Relaxed structures from a DFT study of gaseous Ta(NEt2)3; name: tris(diethylamido)tantalum

They can include metastable forms and fragments. An ion may have rearranged or come apart. Learned potentials proposed many of the starting structures.

The neutral form of Ta(NEt2)3 (12 C, 30 H, 3 N and 1 Ta atoms, singlet), relaxed in ωB97X-D3(BJ):
46
pbc="F F F"
Ta -0.123 0.005 -0.097
C -0.511 1.127 -3.795
C 0.079 0.035 -2.905
N -0.83 -0.46 -1.873
C -2.034 -1.107 -2.365
C -2.685 -1.994 -1.311
H 0.239 1.482 -4.521
H -0.836 1.979 -3.179
H -1.378 0.758 -4.365
H 0.433 -0.813 -3.527
H 0.977 0.451 -2.407
H -1.771 -1.722 -3.247
H -2.766 -0.356 -2.722
H -1.992 -2.786 -0.99
H -3.599 -2.46 -1.712
H -2.965 -1.418 -0.417
C 3.584 -1.816 0.143
C 2.806 -0.758 -0.636
N 1.824 -0.044 0.166
C 2.321 0.717 1.309
C 3.26 1.861 0.933
H 4.242 -2.385 -0.534
H 4.221 -1.367 0.922
H 2.89 -2.519 0.629
H 2.266 -1.253 -1.46
H 3.511 -0.049 -1.112
H 1.446 1.143 1.835
H 2.816 0.047 2.039
H 4.187 1.489 0.468
H 3.546 2.435 1.829
H 2.765 2.539 0.222
C -0.279 -1.2 3.166
C -1.292 -0.106 2.853
N -1.342 0.211 1.437
C -2.554 0.898 0.996
C -2.735 2.299 1.577
H -0.261 -1.411 4.247
H 0.738 -0.907 2.864
H -0.529 -2.125 2.625
H -2.297 -0.438 3.178
H -1.059 0.797 3.451
H -2.524 0.985 -0.11
H -3.44 0.273 1.231
H -2.82 2.27 2.674
H -1.873 2.929 1.312
H -3.652 2.768 1.183

The cation of Ta(NEt2)3 (12 C, 30 H, 3 N and 1 Ta atoms, charge +1, doublet), relaxed in ωB97X-D3(BJ):
46
pbc="F F F"
Ta -0.008 0.201 -0.094
C 0.66 -1.056 -3.975
C 0.449 -1.647 -2.585
N -0.357 -0.797 -1.706
C -1.768 -0.601 -2.084
C -2.604 -1.876 -2.079
H 1.321 -1.709 -4.564
H 1.126 -0.059 -3.916
H -0.285 -0.959 -4.53
H -0.026 -2.639 -2.654
H 1.418 -1.815 -2.093
H -1.817 -0.1 -3.064
H -2.208 0.136 -1.38
H -2.293 -2.563 -2.879
H -3.664 -1.635 -2.247
H -2.513 -2.408 -1.119
C 3.658 -0.939 -0.595
C 2.716 0.259 -0.616
N 1.807 0.338 0.541
C 2.428 0.511 1.856
C 3.139 1.849 2.022
H 4.213 -1.002 -1.543
H 4.399 -0.853 0.214
H 3.103 -1.879 -0.451
H 2.092 0.227 -1.535
H 3.278 1.203 -0.704
H 1.64 0.403 2.616
H 3.127 -0.323 2.031
H 3.993 1.951 1.335
H 3.53 1.942 3.046
H 2.451 2.69 1.839
C -0.98 0.842 3.599
C -0.991 1.43 2.192
N -1.453 0.498 1.148
C -2.837 0.028 1.249
C -3.869 1.132 1.047
H -0.509 1.547 4.301
H -0.422 -0.107 3.629
H -2 0.649 3.963
H -1.596 2.35 2.154
H 0.032 1.765 1.919
H -2.977 -0.764 0.499
H -2.976 -0.459 2.228
H -3.813 1.898 1.835
H -3.732 1.631 0.075
H -4.883 0.707 1.075

The anion of Ta(NEt2)3 (12 C, 30 H, 3 N and 1 Ta atoms, charge -1, doublet), relaxed in ωB97X-D3(BJ):
46
pbc="F F F"
Ta -0.232 -0.052 0.208
C -0.366 -1.952 -3.348
C -1.263 -0.988 -2.56
N -0.537 0.02 -1.816
C -0.072 1.139 -2.616
C -1.161 2.17 -2.939
H -0.965 -2.677 -3.929
H 0.279 -2.508 -2.649
H 0.287 -1.411 -4.054
H -1.994 -0.525 -3.26
H -1.853 -1.585 -1.842
H 0.393 0.789 -3.564
H 0.731 1.65 -2.057
H -2 1.714 -3.491
H -0.764 2.999 -3.553
H -1.556 2.583 -1.997
C 2.937 -2.254 1.08
C 2.578 -1.244 -0.017
N 1.791 -0.119 0.46
C 2.575 0.919 1.1
C 3.289 1.861 0.121
H 3.564 -3.075 0.685
H 3.487 -1.775 1.906
H 2.011 -2.686 1.492
H 1.996 -1.768 -0.794
H 3.51 -0.897 -0.513
H 1.897 1.526 1.723
H 3.33 0.479 1.789
H 3.941 1.306 -0.574
H 3.914 2.6 0.655
H 2.54 2.403 -0.478
C -0.174 -0.522 3.555
C -1.608 -0.339 3.069
N -1.655 -0.129 1.645
C -2.986 -0.041 1.079
C -3.777 1.211 1.476
H -0.141 -0.696 4.644
H 0.425 0.374 3.325
H 0.299 -1.374 3.041
H -2.207 -1.237 3.344
H -2.063 0.511 3.622
H -2.891 -0.047 -0.025
H -3.579 -0.949 1.333
H -3.962 1.248 2.563
H -3.211 2.112 1.195
H -4.758 1.232 0.969
